Relaxed point defects in HgCdTe2 (P-4m2)

Each is one defect in a periodic cell, named by the atoms that it adds and removes. Nearby atoms may have rearranged, and its site needn't be the most stable one. Unless it was free, the lattice is the bulk crystal's, which may come from another functional.

One Te vacancy (Cd12Hg12Te23), relaxed in r2SCAN+rVV10:
47
Lattice="-4.6147 -9.2294 -6.5109 4.6147 -9.2294 6.5109 -9.2294 4.6147 6.5109" pbc="T T T"
Cd -2.427 -11.67 -3.419
Cd -7.184 -7.004 -3.177
Te -2.361 -13.953 -1.713
Te -2.349 -9.371 -1.676
Te -6.93 -9.342 -1.695
Te -6.869 -4.689 -1.666
Te -2.316 -4.611 -1.645
Hg -9.358 -4.818 -0.32
Hg -0.02 -9.293 -0.027
Hg -4.661 -9.198 -0.029
Hg -4.58 -4.626 0.077
Hg 0.026 -4.437 0.112
Te -0.002 -1.99 1.43
Hg -0.069 -16.448 1.46
Te -9.238 -2.464 1.507
Te -4.638 -11.564 1.594
Te -9.237 -6.963 1.596
Te 0.021 -6.931 1.56
Te -4.614 -2.293 1.626
Te 0.023 -11.604 1.671
Te -4.605 -6.967 1.662
Cd -2.179 -2.422 3.112
Cd -2.361 -11.6 3.228
Cd -6.952 -7.001 3.246
Cd -2.243 -7.005 3.238
Cd -6.967 -2.335 3.205
Cd -6.911 -11.801 3.25
Cd -11.207 -2.362 3.458
Te -6.844 -9.369 4.825
Te -6.936 -4.665 4.833
Te -2.278 -4.666 4.819
Te -6.971 -0.019 4.827
Te -2.322 -9.307 4.869
Te 2.639 -9.258 5.045
Te -7.243 -13.884 5.056
Hg 0.152 -9.389 6.206
Hg -9.22 -8.961 6.192
Hg -4.601 -4.601 6.443
Hg -0.009 -4.675 6.542
Hg -4.667 -0.031 6.461
Hg -4.606 -9.242 6.615
Te -0.06 -7.049 8.052
Te -4.583 -6.905 8.132
Te -4.605 -2.333 8.116
Cd -6.935 -2.549 9.743
Cd -6.86 -6.831 9.816
Cd -2.284 -6.832 9.831

One interstitial Te atom (Cd12Hg12Te25), loosely relaxed in r2SCAN+rVV10:
49
Lattice="-4.6147 -9.2294 -6.5109 4.6147 -9.2294 6.5109 -9.2294 4.6147 6.5109" pbc="T T T"
Te -4.408 -9.288 -4.562
Cd -6.965 -6.78 -3.118
Te -6.884 -9.205 -1.642
Te -2.261 -13.901 -1.546
Te -2.161 -9.185 -1.508
Te -2.295 -4.507 -1.489
Te -7.051 -4.528 -1.448
Hg -4.619 -13.847 0.024
Hg -9.091 -9.247 0.034
Hg -4.557 -9.192 -0.049
Hg -4.673 -4.633 0.047
Hg -9.449 -4.59 0.132
Hg 0.005 -9.258 0.315
Te -0.034 -11.702 1.565
Te -4.525 -11.504 1.583
Te -0.039 -6.804 1.559
Te -9.231 -6.935 1.657
Te -4.585 -6.928 1.663
Te -9.227 -2.258 1.673
Te -4.582 -2.314 1.667
Te 0.079 -15.563 2.036
Te 0.065 -3.013 2.093
Cd -6.86 -11.486 3.104
Cd -6.904 -6.832 3.244
Cd -2.268 -11.585 3.285
Cd -2.27 -6.884 3.28
Cd -6.899 -2.363 3.262
Cd -11.379 -6.905 3.439
Cd -2.367 -2.386 3.375
Cd -11.374 -2.219 3.46
Te 2.087 -9.23 4.559
Te -6.822 -13.836 4.654
Te -6.78 -9.219 4.766
Te -2.228 -9.234 4.849
Te -6.756 -0.005 4.809
Te -7.016 -4.608 4.944
Te -2.379 -4.676 5.023
Hg -9.079 -9.358 6.268
Hg -9.071 0.1 6.269
Hg 0.066 -9.275 6.531
Hg -4.517 -9.241 6.471
Hg -4.73 -4.673 6.552
Te 0.111 -6.951 8.111
Te -4.629 -2.324 8.142
Te -4.615 -6.985 8.162
Cd -2.23 -6.981 9.644
Cd -6.978 -7.059 9.66
Cd -6.983 -2.168 9.657
Hg -4.744 -4.64 12.314

One interstitial Te atom (Cd12Hg12Te25, charge +2), loosely relaxed in r2SCAN+rVV10:
49
Lattice="-4.6147 -9.2294 -6.5109 4.6147 -9.2294 6.5109 -9.2294 4.6147 6.5109" pbc="T T T"
Te -3.734 -9.222 -4.138
Cd -6.907 -6.841 -3.201
Te -6.819 -9.237 -1.715
Te -2.171 -9.233 -1.591
Te -7.019 -4.584 -1.551
Te -2.388 -13.964 -1.524
Te -2.384 -4.481 -1.495
Hg -9.038 -9.275 -0.046
Hg -4.542 -9.252 -0.048
Hg -4.772 -4.65 0.087
Hg -9.247 -4.608 0.223
Te -0.029 -15.815 1.613
Te -4.625 -11.506 1.634
Te -9.21 -7.001 1.643
Te -4.598 -6.967 1.619
Te -0.055 -6.918 1.641
Te -0.016 -2.631 1.559
Te -0.086 -11.585 1.669
Te -4.591 -2.353 1.688
Te -9.215 -2.234 1.681
Cd -6.953 -11.52 3.197
Cd 2.269 -11.536 3.231
Cd -6.893 -6.927 3.221
Cd -2.397 -11.541 3.324
Cd -11.451 -7.203 3.283
Cd -2.359 -6.909 3.291
Cd -2.268 -2.382 3.268
Cd -6.897 -2.296 3.267
Cd -11.457 -2.016 3.32
Te -6.764 -13.809 4.841
Te -6.807 -9.23 4.825
Te -6.874 -4.629 4.84
Te -6.773 0.011 4.845
Te -2.284 -9.216 4.888
Te 2.066 -9.219 4.858
Te -2.325 -4.638 4.92
Hg -9.149 -8.915 6.195
Hg -9.131 -0.342 6.188
Hg -4.552 -9.179 6.537
Hg -4.617 -4.623 6.532
Hg -0.115 -4.619 6.631
Hg -0.153 -9.244 6.714
Hg -8.944 -4.65 6.668
Te -4.641 -2.307 8.134
Te -4.644 -6.905 8.181
Te 0.007 -6.913 8.221
Cd -6.937 -2.305 9.724
Cd -2.338 -6.915 9.762
Hg -4.662 -4.647 12.37

One interstitial Te atom (Cd12Hg12Te25, charge +1, atomic moments summing to 0.6 μB), relaxed in r2SCAN+rVV10:
49
Lattice="-4.6147 -9.2294 -6.5109 4.6147 -9.2294 6.5109 -9.2294 4.6147 6.5109" pbc="T T T"
Te -4.213 -9.162 -4.568
Cd -2.248 -11.595 -3.138
Cd -2.218 -6.828 -3.103
Cd -7.046 -6.786 -3.047
Te -2.319 -13.915 -1.577
Te -6.877 -9.223 -1.64
Te -2.171 -9.218 -1.578
Te -2.303 -4.539 -1.513
Te -7.008 -4.508 -1.443
Hg -4.534 -9.195 -0.072
Hg -9.127 -9.25 0.008
Hg -4.628 -13.835 0.059
Hg -4.642 -4.653 0.055
Hg 0.059 -9.253 0.159
Hg -9.344 -4.598 0.178
Te -0.027 -11.608 1.628
Te -4.527 -11.484 1.577
Te -0.027 -6.89 1.635
Te -9.257 -6.96 1.661
Te -4.595 -6.952 1.651
Te -4.603 -2.352 1.697
Te -9.264 -2.244 1.671
Te -0.057 -2.817 1.897
Te -0.05 -15.533 1.974
Cd -6.866 -11.45 3.094
Cd -6.915 -6.874 3.23
Cd -2.303 -11.559 3.298
Cd -2.313 -6.911 3.291
Cd -6.937 -2.352 3.258
Cd -2.409 -2.417 3.433
Te -6.64 -13.84 4.589
Te -6.81 -9.224 4.798
Te 2.185 -9.25 4.752
Te -6.798 -0.012 4.826
Te -2.221 -9.235 4.882
Te -6.956 -4.623 4.908
Te -2.357 -4.705 5.025
Hg -9.132 -9.135 6.267
Hg -9.1 -0.133 6.32
Hg -4.532 -9.23 6.474
Hg 0.019 -9.299 6.611
Hg -4.699 -4.659 6.569
Te 0.092 -6.949 8.125
Te -4.628 -2.318 8.141
Te -4.635 -6.975 8.16
Cd -2.263 -7.018 9.632
Cd -6.951 -7.003 9.721
Cd -6.942 -2.271 9.714
Hg -4.505 -4.6 12.204

One interstitial Hg atom (Cd12Hg13Te24), relaxed in r2SCAN+rVV10:
49
Lattice="-4.6147 -9.2294 -6.5109 4.6147 -9.2294 6.5109 -9.2294 4.6147 6.5109" pbc="T T T"
Cd -6.967 -6.944 -3.256
Cd -2.309 -11.618 -3.232
Cd -2.334 -6.878 -3.21
Te -6.831 -4.612 -1.673
Te -2.311 -13.871 -1.603
Te -6.869 -9.248 -1.644
Te -2.317 -4.599 -1.612
Te -2.333 -9.249 -1.521
Hg -9.081 -4.565 -0.072
Hg 0.002 -9.235 0.016
Hg -4.615 -9.234 0.089
Hg -4.59 -4.615 0.06
Te -0.084 -16.09 1.618
Te 0.005 -11.531 1.643
Te -9.156 -6.996 1.605
Hg -11.524 -4.626 1.617
Te -0.064 -2.421 1.608
Te -9.177 -2.186 1.624
Te -4.628 -11.568 1.653
Te -4.61 -6.907 1.676
Te 0.017 -6.941 1.651
Te -4.609 -2.306 1.656
Cd -6.947 -11.511 3.223
Cd -2.311 -11.523 3.235
Cd -6.919 -6.928 3.282
Cd -2.286 -6.9 3.252
Cd -6.915 -2.281 3.271
Cd -2.307 -2.337 3.273
Te -6.899 -13.829 4.791
Te -2.277 -9.22 4.845
Te 2.241 -9.234 4.832
Te -6.913 -9.235 4.883
Te -6.942 -4.601 4.871
Te -2.326 -4.628 4.902
Te -6.909 0.02 4.878
Hg 4.51 -9.254 6.424
Hg -9.212 -9.188 6.511
Hg -4.572 -9.168 6.465
Hg -0.024 -9.248 6.537
Hg -4.648 -4.612 6.503
Hg -0.02 -4.632 6.514
Hg -9.216 -0.086 6.487
Hg -4.566 -0.034 6.461
Te -4.634 -6.904 8.134
Te -0.025 -6.936 8.141
Te -4.626 -2.308 8.122
Cd -2.334 -6.929 9.738
Cd -6.923 -6.945 9.753
Cd -6.905 -2.29 9.755

Hg in place of one Te atom (Cd12Hg13Te23, charge -4), relaxed in r2SCAN+rVV10:
48
Lattice="-4.6147 -9.2294 -6.5109 4.6147 -9.2294 6.5109 -9.2294 4.6147 6.5109" pbc="T T T"
Hg -5.353 -8.652 -4.799
Cd -2.961 -7.084 -3.903
Cd -7.061 -6.941 -3.311
Cd -2.303 -11.668 -3.087
Te -2.272 -4.815 -1.899
Te -2.267 -9.086 -1.817
Te -7.001 -9.243 -1.567
Te -7.026 -4.604 -1.551
Te -1.996 -13.887 -1.415
Hg -4.48 -13.829 -0.173
Hg -4.488 -4.544 -0.214
Hg -4.522 -9.219 -0.132
Hg -0.174 -4.583 -0.055
Hg -0.1 -9.256 -0.026
Hg -9.284 -9.222 0.141
Hg -9.353 -4.446 0.056
Te -4.518 -6.863 1.529
Te 0.135 -11.573 1.553
Te -4.515 -11.519 1.572
Te -4.503 -2.282 1.553
Te 0.206 -2.305 1.562
Te 0.094 -6.914 1.664
Te -9.23 -6.841 1.687
Te -9.311 -2.204 1.774
Hg -0.565 -14.465 1.991
Cd -2.152 -11.56 3.195
Cd -6.806 -6.875 3.176
Cd -2.243 -6.939 3.227
Cd -6.84 -2.253 3.167
Cd -2.123 -2.278 3.153
Cd -6.772 -11.514 3.287
Cd 2.271 -11.441 3.382
Cd 2.299 -6.929 3.424
Te -6.972 -9.124 4.823
Te -6.907 -4.554 4.83
Te -2.295 -4.587 4.84
Te -7.014 -13.83 4.919
Te -2.288 -9.25 4.872
Te -6.916 0 4.887
Te 2.618 -9.219 5.061
Hg -8.731 -11.414 6.243
Hg -4.703 -9.278 6.442
Hg 0.153 -9.176 6.352
Hg -4.628 -4.612 6.526
Te -0.134 -6.898 8.073
Te -4.649 -6.939 8.15
Te -4.596 -2.339 8.238
Cd -2.345 -6.87 9.807

Hg in place of one Te atom (Cd12Hg13Te23), relaxed in r2SCAN+rVV10:
48
Lattice="-4.6147 -9.2294 -6.5109 4.6147 -9.2294 6.5109 -9.2294 4.6147 6.5109" pbc="T T T"
Cd -2.421 -11.645 -3.386
Cd -7.41 -6.946 -3.043
Te -2.356 -4.732 -1.78
Te -2.36 -13.934 -1.711
Te -6.898 -9.301 -1.661
Te -2.282 -9.384 -1.612
Te -6.904 -4.626 -1.597
Hg -9.334 -4.59 -0.136
Hg -0.054 -4.636 -0.07
Hg -9.244 -9.206 -0.006
Hg -4.589 -9.224 -0.009
Hg -4.531 -4.642 0.022
Hg -12.789 -3.931 1.246
Te 0.007 -2.205 1.395
Hg -0.826 -15.492 1.526
Te -4.651 -11.553 1.627
Te -4.603 -6.951 1.643
Te -9.244 -6.891 1.607
Te 0.037 -6.909 1.647
Te -9.099 -2.333 1.603
Te -4.54 -2.302 1.572
Te 0.031 -11.482 1.722
Cd -2.176 -2.351 3.131
Cd -2.358 -11.589 3.237
Cd -6.94 -6.949 3.225
Cd -11.42 -2.491 3.201
Cd -6.802 -2.334 3.231
Cd -6.957 -11.666 3.258
Cd 2.333 -7.179 3.304
Cd -2.282 -6.951 3.252
Cd 2.36 -11.454 3.363
Te -6.875 -9.289 4.85
Te -2.276 -4.613 4.829
Te -6.922 -0.025 4.843
Te -2.307 -9.269 4.853
Te -6.911 -4.644 4.857
Te -7.121 -13.869 4.958
Te 2.661 -9.273 5.109
Hg 0.149 -9.32 6.247
Hg -9.25 -8.73 6.177
Hg -9.21 -4.568 6.508
Hg -4.58 -4.585 6.463
Hg 0 -4.641 6.541
Hg -4.58 -9.219 6.556
Te -0.162 -7.027 8.044
Te -4.653 -6.893 8.119
Te -4.631 -2.303 8.123
Cd -2.383 -6.897 9.794

Hg in place of one Te atom (Cd12Hg13Te23, charge +2), relaxed in r2SCAN+rVV10:
48
Lattice="-4.6147 -9.2294 -6.5109 4.6147 -9.2294 6.5109 -9.2294 4.6147 6.5109" pbc="T T T"
Hg -4.588 -7.498 -4.512
Cd -7.215 -6.939 -3.04
Te -2.373 -13.833 -1.65
Te -6.913 -9.274 -1.584
Te -2.285 -9.279 -1.587
Te -6.862 -4.586 -1.641
Te -2.347 -4.519 -1.631
Hg -4.663 -13.743 0.034
Hg -4.599 -9.147 0.021
Hg -9.148 -4.683 0.031
Hg 0.054 -9.224 0.082
Hg -4.61 -4.635 0.061
Te -4.623 -11.472 1.636
Te -9.188 -6.956 1.64
Te 0.02 -6.89 1.629
Te -9.234 -2.301 1.565
Te -0.009 -2.303 1.646
Te -0.005 -11.553 1.706
Te -4.579 -6.905 1.672
Te -4.642 -2.323 1.663
Cd -6.952 -11.492 3.198
Cd -11.502 -6.902 3.204
Cd -2.362 -11.51 3.261
Cd -6.89 -6.91 3.269
Cd -2.259 -6.909 3.267
Cd -6.961 -2.272 3.261
Cd -2.341 -2.307 3.251
Cd -11.204 -2.277 3.511
Te -6.939 0.058 4.845
Te -6.835 -13.762 4.882
Te -6.844 -9.238 4.893
Te -2.316 -9.215 4.876
Te 2.23 -9.167 4.863
Te -6.962 -4.596 4.865
Te -2.289 -4.602 4.862
Hg -9.229 -8.758 6.153
Hg -4.629 -4.608 6.413
Hg -0.073 -9.302 6.546
Hg -9.236 -0.012 6.477
Hg -4.682 -0.016 6.507
Hg -4.555 -9.132 6.578
Te 0.036 -6.904 8.057
Te -4.602 -2.324 8.089
Te -4.554 -6.841 8.151
Cd -6.855 -6.856 9.719
Cd -6.868 -2.267 9.707
Cd -2.236 -6.853 9.756
Hg -4.617 -5.026 12.645

Hg in place of one Te atom (Cd12Hg13Te23, charge +1, atomic moments summing to 0.6 μB), loosely relaxed in r2SCAN+rVV10:
48
Lattice="-4.6147 -9.2294 -6.5109 4.6147 -9.2294 6.5109 -9.2294 4.6147 6.5109" pbc="T T T"
Cd -2.449 -11.587 -3.443
Cd -7.168 -6.95 -2.941
Te -2.464 -13.914 -1.763
Te -2.328 -9.369 -1.658
Te -6.897 -9.354 -1.617
Te -2.311 -4.526 -1.556
Te -6.919 -4.58 -1.533
Hg -0.013 -9.394 0.01
Hg -4.607 -9.144 0.006
Hg -9.269 -4.665 0.076
Hg -4.597 -4.596 0.102
Hg 0.021 -4.423 0.161
Te -0.021 -1.924 1.394
Te 0.013 -11.799 1.54
Te -0.08 -6.953 1.486
Te -4.542 -11.517 1.586
Te -9.228 -6.988 1.663
Te -4.609 -6.928 1.688
Te -9.284 -2.316 1.658
Te -4.632 -2.307 1.727
Hg 0.023 -15.909 2.07
Cd 2.193 -7.041 3.127
Cd -2.162 -2.372 3.124
Cd -6.826 -11.66 3.179
Cd -2.256 -11.592 3.221
Cd -6.933 -6.969 3.286
Cd -2.259 -6.979 3.271
Cd -6.969 -2.338 3.306
Cd -11.284 -2.304 3.605
Te -6.79 -9.348 4.845
Te 2.269 -9.276 4.825
Te -2.274 -4.626 4.821
Te -6.909 -13.876 4.899
Te -2.264 -9.296 4.87
Te -6.93 -4.668 4.898
Te -6.956 -0.027 4.917
Hg -9.264 -9.27 6.042
Hg -9.266 -12.896 6.192
Hg 0.024 -9.297 6.535
Hg -4.579 -4.545 6.452
Hg -4.628 -0.046 6.516
Hg -4.513 -9.21 6.57
Hg -0.062 -4.622 6.56
Te -4.556 -6.878 8.109
Te 0.043 -6.951 8.151
Te -4.603 -2.33 8.182
Cd -6.896 -6.97 9.654
Cd -2.299 -6.979 9.787
